Relaxed surfaces of PbS (P4/ncc)

Miller indices refer to the conventional cell with roughly a = 9.4 Å, c = 12.3 Å. A slab's termination, or an adsorbate's site, needn't be the most stable one. Unless it was free, the lattice is the bulk crystal's, which may come from another functional.

A (001) slab (20 Pb and 20 S atoms), relaxed in r2SCAN+rVV10 with the first 20 atoms held:
40
Lattice="9.382 0 0 0 9.382 0 0 0 23.3987" pbc="T T F"
S 8.935 1.416 9.954
S 5.138 3.275 9.954
S 1.416 5.138 9.954
S 3.275 8.935 9.954
Pb 6.162 0.451 10.109
Pb 7.911 4.24 10.109
Pb 4.24 6.162 10.109
S 7.037 7.037 10.132
Pb 0.451 7.911 10.109
Pb 2.346 2.346 10.171
Pb 7.037 7.037 13.227
Pb 5.142 1.471 13.29
S 2.346 2.346 13.266
Pb 8.931 3.22 13.29
Pb 3.22 5.142 13.29
Pb 1.471 8.931 13.29
S 7.966 0.447 13.445
S 6.107 4.244 13.445
S 0.447 6.107 13.445
S 4.244 7.966 13.445
Pb 8.948 1.424 7.285
Pb 5.125 3.267 7.285
Pb 1.424 5.125 7.285
Pb 3.267 8.948 7.285
S 2.346 2.346 7.393
Pb 7.037 7.037 7.357
S 6.099 0.445 7.457
S 7.974 4.246 7.457
S 4.246 6.099 7.457
S 0.445 7.974 7.457
S 5.136 1.408 15.942
S 8.937 3.283 15.942
S 3.283 5.136 15.942
S 1.408 8.937 15.942
Pb 2.346 2.346 16.041
S 7.037 7.037 16.006
Pb 7.958 0.434 16.114
Pb 6.115 4.257 16.114
Pb 0.434 6.115 16.114
Pb 4.257 7.958 16.114
